Relaxed point defects in Ga2Te5 (C2/m)

Each is one defect in a periodic cell, named by the atoms that it adds and removes. Nearby atoms may have rearranged, and its site needn't be the most stable one. Unless it was free, the lattice is the bulk crystal's, which may come from another functional.

One interstitial Te atom (Ga14Te36, charge -3, atomic moments summing to 0.6 μB), loosely relaxed in r2SCAN+rVV10:
50
Lattice="-5.8383 0 8.0623 7.5251 0 8.0079 -6.6817 14.6022 0.0272" pbc="T T T"
Ga -0.65 2.033 3.179
Te -4.703 8.376 3.193
Te -4.681 12.581 3.154
Te 1.998 2.167 3.265
Ga -0.59 6.255 3.34
Ga -7.364 12.537 3.264
Te -1.37 4.065 4.691
Te -1.366 8.452 4.692
Ga 1.532 0.064 4.768
Ga -5.047 6.262 4.832
Ga -5.076 10.494 4.792
Te -7.751 10.502 4.931
Te -7.84 14.598 4.883
Ga 1.38 4.295 5.116
Te 0.392 6.251 6.874
Te -3.781 1.925 7.015
Te -3.662 6.264 7.008
Te -3.797 10.598 7.034
Te 2.666 0.032 7.084
Te 2.981 3.48 7.064
Te -10.686 12.482 7.107
Te -5.561 4.108 8.014
Te 2.89 6.264 7.965
Te -5.577 8.409 8.016
Te -5.849 12.571 8.021
Te 0.565 2.13 8.208
Te 0.577 10.398 8.197
Te 5.706 2.201 8.922
Te -7.369 6.251 8.999
Te -7.684 10.306 8.975
Te -1.201 12.639 9.093
Te -7.904 14.495 9.128
Te -1.201 8.356 9.244
Te -1.217 4.168 9.26
Te 2.816 4.148 11.199
Ga -6.498 10.48 11.233
Te -3.846 14.545 11.174
Te -3.85 10.344 11.3
Ga -6.53 14.584 11.302
Ga 0.137 4.189 11.399
Te -3.731 6.25 11.413
Ga 0.143 8.332 11.392
Ga 2.448 2.027 12.79
Ga -4.307 12.45 12.803
Te -0.224 2.016 12.946
Te -6.995 12.519 12.916
Te -0.195 6.264 13.082
Ga -4.466 8.212 13.164
Te -2.863 9.04 15.096
Te -4.978 14.553 16.042

Ga in place of one Te atom (Ga15Te34, charge +1), relaxed in r2SCAN+rVV10:
49
Lattice="-5.8383 0 8.0623 7.5251 0 8.0079 -6.6817 14.6022 0.0272" pbc="T T T"
Te -1.948 6.21 0.979
Te 2.025 2.075 3.174
Ga -0.72 6.253 3.236
Te -4.717 8.328 3.187
Te -4.657 12.53 3.2
Ga -0.658 2.039 3.253
Ga -7.337 12.562 3.286
Ga 1.604 0.002 4.83
Te -1.14 4.129 4.847
Ga 1.557 4.18 4.808
Ga -5.14 6.247 4.836
Ga -5.126 10.419 4.826
Te -1.087 0.001 4.929
Te -1.146 8.336 4.88
Te -7.821 10.471 4.877
Te -1.22 12.531 4.851
Te -4.044 1.913 7.13
Te 2.776 4.208 7.074
Te -3.905 6.195 7.089
Te 2.76 8.412 7.07
Te -3.903 10.397 7.088
Te -3.896 14.6 7.132
Te -10.737 12.674 7.154
Ga 7.503 -0.001 8.016
Te 0.844 2.107 8.028
Te 0.831 6.294 8.041
Te -5.853 4.133 8.072
Te -5.837 8.309 8.066
Te 0.812 10.47 8.053
Te -5.836 12.494 8.056
Te -1.099 0.001 8.95
Te 5.69 1.924 8.959
Te -1.097 4.191 9.004
Te -1.117 8.389 9.024
Te -7.776 10.404 9.021
Te -1 12.688 8.998
Ga 0.062 0.003 11.234
Te 2.755 0 11.157
Te 2.808 4.12 11.24
Te -3.872 6.268 11.227
Ga 0.112 4.18 11.275
Ga 0.122 8.347 11.276
Ga -6.573 10.42 11.294
Te -3.877 10.478 11.264
Ga 2.311 2.033 12.831
Te -0.371 2.072 12.896
Te -0.301 6.266 12.921
Ga -4.297 8.352 12.871
Ga -4.378 12.567 12.852

Ga in place of one Te atom (Ga15Te34, charge +3), relaxed in r2SCAN+rVV10:
49
Lattice="-5.8383 0 8.0623 7.5251 0 8.0079 -6.6817 14.6022 0.0272" pbc="T T T"
Te -1.945 6.281 1.092
Te 2.009 2.098 3.166
Ga -0.674 2.209 3.182
Ga -7.349 12.384 3.201
Te -4.668 12.503 3.194
Te -4.698 8.326 3.333
Ga -0.717 6.343 3.384
Ga 1.619 0.001 4.771
Te -7.756 14.597 4.768
Ga 1.523 4.136 4.855
Te -1.16 4.182 4.916
Te -7.847 10.413 4.932
Ga -5.163 10.462 4.878
Ga -5.117 6.213 4.951
Te -1.133 8.46 4.99
Te -3.827 2.135 7.106
Te -10.508 12.483 7.13
Te -3.964 14.594 7.141
Te 2.62 3.951 7.214
Te -3.918 6.35 7.228
Te 2.774 8.256 7.193
Te -4.078 10.64 7.242
Ga -1.908 0.02 7.458
Te -5.819 0.004 8.072
Te 0.621 1.94 8.079
Te 0.784 6.184 8.096
Te -5.911 8.413 8.133
Te -6.066 12.658 8.112
Te -5.935 4.325 8.199
Te 0.764 10.282 8.169
Te 5.616 2.074 8.938
Te -1.058 12.534 8.956
Te -1.153 4.128 9.11
Te -1.089 8.32 9.11
Te -7.842 10.473 9.145
Ga -6.055 14.599 10.731
Te 3.285 0.001 11.21
Te 2.895 4.194 11.243
Ga 0.202 4.153 11.31
Te -3.792 10.407 11.267
Ga -6.484 10.45 11.343
Te -3.868 6.272 11.369
Ga 0.135 8.257 11.403
Te -0.159 1.87 12.597
Te -6.843 12.738 12.625
Ga 2.523 2.025 12.79
Ga -4.157 12.577 12.816
Te -0.293 6.148 13.012
Ga -4.273 8.387 12.984

Ga in place of one Te atom (Ga15Te34, charge +5), relaxed in r2SCAN+rVV10:
49
Lattice="-5.8383 0 8.0623 7.5251 0 8.0079 -6.6817 14.6022 0.0272" pbc="T T T"
Ga -0.29 3.196 2.42
Ga -6.975 11.417 2.475
Ga -1.334 0.009 2.792
Te -4.623 12.421 3.074
Ga -0.626 6.518 3.313
Te -4.65 8.253 3.284
Ga -5.893 14.536 4.222
Te -1.15 4.28 4.661
Te -7.722 10.44 4.814
Ga -5.045 10.412 4.833
Ga 1.527 4.184 4.864
Ga -5.089 6.184 4.907
Te -1.126 8.486 4.975
Te -1.098 12.566 4.981
Te 2.18 0.13 6.451
Te -3.753 10.568 7.063
Te 2.556 3.927 7.233
Te -3.788 6.184 7.18
Te -3.885 2.101 7.311
Te 2.73 8.276 7.302
Te -10.586 12.441 7.319
Te 0.312 2.012 7.781
Te -5.84 4.45 8.068
Te -5.643 8.558 8.104
Te 0.731 10.114 8.094
Te -12.401 14.571 8.126
Te 0.644 6.023 8.214
Te -5.557 12.618 8.22
Te -7.578 10.536 9.036
Te -7.675 6.526 9.079
Te 5.386 1.943 9.158
Te -1.179 8.219 9.217
Te -1.31 12.671 9.204
Te -1.215 4.111 9.285
Te -7.748 14.431 9.254
Te -3.833 2.142 11.192
Te 2.803 4.107 11.279
Te -3.765 6.341 11.408
Ga 0.175 8.165 11.443
Ga -6.445 10.549 11.395
Te -3.758 10.457 11.383
Te 2.955 0.022 11.512
Ga 0.224 0.073 11.473
Ga 0.142 4.089 11.5
Ga 2.436 2.126 13.042
Ga -4.251 8.412 13.017
Ga -4.235 12.492 13.045
Te -0.275 2.065 13.148
Te -0.259 6.186 13.123

Ga in place of one Te atom (Ga15Te34, charge -1), relaxed in r2SCAN+rVV10:
49
Lattice="-5.8383 0 8.0623 7.5251 0 8.0079 -6.6817 14.6022 0.0272" pbc="T T T"
Te -1.948 6.257 1.002
Te 1.995 2.073 3.171
Te -4.722 8.33 3.186
Te -4.683 12.534 3.199
Ga -0.691 2.038 3.285
Ga -0.725 6.239 3.254
Ga -7.369 12.562 3.308
Ga 1.603 0.003 4.833
Ga 1.564 4.179 4.804
Ga -5.135 6.246 4.832
Ga -5.12 10.424 4.823
Te -1.113 4.157 4.902
Te -1.141 8.334 4.886
Te -7.796 10.449 4.928
Te -7.763 14.599 5.01
Te 2.818 0 7.092
Te 2.793 4.183 7.059
Te -3.919 6.214 7.087
Te 2.75 8.392 7.06
Te -3.886 10.418 7.075
Te -4.068 1.93 7.17
Te -10.763 12.665 7.196
Te 0.835 6.329 8.04
Te 0.864 2.112 8.054
Te -5.864 4.025 8.086
Te -5.839 8.272 8.063
Te 0.813 10.575 8.083
Te -5.815 12.486 8.077
Te -1.056 -0.001 9.041
Te 5.615 2.006 9.05
Te -1.087 4.18 9.015
Te -1.113 8.344 9.046
Te -7.767 10.419 9.042
Te -1.077 12.599 9.081
Te 2.847 0.002 11.189
Te 2.831 4.17 11.2
Te -3.879 6.264 11.22
Te -3.851 10.427 11.228
Ga 0.163 0.003 11.297
Ga 0.135 4.184 11.279
Ga 0.119 8.361 11.293
Ga -6.549 10.415 11.308
Ga 2.429 2.085 12.839
Te -0.27 2.09 12.916
Te -0.294 6.265 12.92
Ga -4.296 8.35 12.864
Te -6.955 12.515 12.936
Ga -4.255 12.517 12.86
Ga 1.042 -0.001 15.299

Ga in place of one Te atom (Ga15Te34, charge +2, atomic moments summing to 0.6 μB), loosely relaxed in r2SCAN+rVV10:
49
Lattice="-5.8383 0 8.0623 7.5251 0 8.0079 -6.6817 14.6022 0.0272" pbc="T T T"
Te -6.677 14.6 0.033
Te -1.936 6.279 1.066
Te 2.014 2.075 3.16
Ga -0.668 2.164 3.216
Ga -7.345 12.438 3.248
Te -4.661 12.524 3.193
Te -4.714 8.324 3.267
Ga -0.72 6.312 3.364
Te -1.043 0.003 4.83
Ga 1.638 -0.001 4.817
Ga 1.552 4.145 4.812
Ga -5.132 10.452 4.841
Te -1.127 4.169 4.931
Ga -5.13 6.232 4.909
Te -1.154 8.414 4.971
Te -7.812 10.428 4.95
Te -3.884 2.14 7.088
Te 2.777 8.26 7.131
Te -10.558 12.467 7.115
Te -3.877 14.594 7.144
Te 2.677 4.017 7.158
Te -3.912 6.344 7.171
Te -4.011 10.584 7.186
Ga -1.91 0.01 7.625
Te 0.789 2.03 8.115
Te 0.784 6.23 8.083
Te -5.909 8.376 8.109
Te 0.785 10.322 8.141
Te -5.911 12.572 8.139
Te -5.907 4.279 8.175
Te 5.615 2.09 8.967
Te -1.06 12.51 8.997
Te -1.105 4.138 9.096
Te -1.087 8.327 9.092
Te -7.806 10.469 9.126
Ga -6.223 14.59 10.726
Te 2.859 4.193 11.234
Te -3.504 14.596 11.242
Ga 0.172 4.158 11.342
Te -3.878 6.277 11.304
Te -3.832 10.411 11.256
Ga 0.131 8.289 11.389
Ga -6.52 10.453 11.367
Te -0.208 1.932 12.7
Te -6.899 12.67 12.74
Ga 2.457 2.021 12.783
Ga -4.23 12.575 12.814
Ga -4.293 8.377 12.939
Te -0.305 6.196 13.007

Te in place of one Ga atom (Ga13Te36, charge +1), loosely relaxed in r2SCAN+rVV10:
49
Lattice="-5.8383 0 8.0623 7.5251 0 8.0079 -6.6817 14.6022 0.0272" pbc="T T T"
Te -4.694 8.36 3.134
Ga -0.71 6.257 3.206
Te 1.894 2.047 3.256
Ga -0.823 2.056 3.322
Ga -7.507 12.547 3.347
Te -4.792 12.553 3.287
Te -1.737 0.001 4.733
Ga 1.515 4.222 4.792
Ga -5.099 6.254 4.758
Te -1.111 8.359 4.828
Ga -5.171 10.379 4.819
Te -1.162 4.211 4.896
Te -7.849 10.391 4.92
Te 1.401 0.005 5.384
Te -3.883 2.093 7.034
Te 2.807 4.188 7.015
Te -3.879 6.274 7.031
Te -3.881 10.412 7.044
Te -10.565 12.506 7.065
Te -3.435 14.597 7.425
Te 0.909 2.097 8.044
Te -5.775 4.156 8.03
Te 0.881 6.306 7.992
Te -5.803 8.296 8.023
Te 0.912 10.445 8.013
Te -5.788 -0.001 8.078
Te -5.778 12.507 8.08
Te -1.116 0.007 8.95
Te 5.668 2.113 8.973
Te -1.043 4.106 8.958
Te -7.752 6.256 9.003
Te -1.066 8.347 8.973
Te -7.728 10.495 8.987
Te -1.014 12.488 8.998
Te 2.84 4.159 11.147
Te 2.72 -0.001 11.159
Ga 0.154 4.15 11.249
Te -3.856 6.239 11.169
Ga 0.139 8.345 11.239
Te -3.843 10.442 11.178
Ga 0.05 0 11.259
Ga -6.529 10.452 11.277
Ga 2.364 2.089 12.804
Ga -4.261 8.346 12.791
Ga -4.314 12.514 12.834
Te -0.315 2.1 12.91
Te -0.263 6.245 12.861
Te -6.993 12.503 12.937
Te -3.036 8.328 15.063

Te in place of one Ga atom (Ga13Te36, charge -1), loosely relaxed in r2SCAN+rVV10:
49
Lattice="-5.8383 0 8.0623 7.5251 0 8.0079 -6.6817 14.6022 0.0272" pbc="T T T"
Te -4.742 12.141 2.948
Te -4.702 8.267 3.203
Ga -0.683 2.036 3.301
Ga -0.713 6.269 3.268
Ga -7.36 12.568 3.329
Te 2.427 0.003 4.499
Te -1.273 0.002 4.822
Ga 1.526 4.269 4.797
Ga -5.11 6.201 4.829
Ga -5.158 10.337 4.83
Te -1.15 4.189 4.9
Te -1.124 8.364 4.896
Te -7.833 10.416 4.924
Te -3.85 2.078 7.045
Te 2.773 4.133 7.038
Te -3.866 6.261 7.07
Te -3.915 10.467 7.07
Te -10.534 12.519 7.073
Te 2.839 -0.001 7.312
Te 0.802 2.067 8.035
Te -5.807 4.135 8.004
Te 0.866 6.269 8.037
Te 0.872 10.469 7.982
Te -5.809 0 8.075
Te -5.818 8.335 8.071
Te -5.884 12.541 8.071
Te 5.65 2.095 8.998
Te -1.066 4.214 9.046
Te -7.739 6.249 9.049
Te -1.055 8.351 9.023
Te -1.034 12.509 9.029
Te -1.146 0.005 9.069
Te -7.757 10.39 9.071
Te -3.902 2.461 10.979
Te 2.858 0.001 11.144
Te 2.861 4.164 11.165
Te -3.863 6.337 11.231
Te -3.828 10.437 11.19
Ga 0.171 4.152 11.299
Ga 0.132 8.334 11.304
Ga -6.517 10.451 11.323
Ga -6.525 14.6 11.317
Ga 2.462 2.065 12.786
Ga -4.22 12.54 12.811
Te -0.21 2.079 12.945
Te -0.276 6.239 12.935
Ga -4.272 8.399 12.863
Te -6.893 12.523 12.973
Te -3.023 8.344 15.101
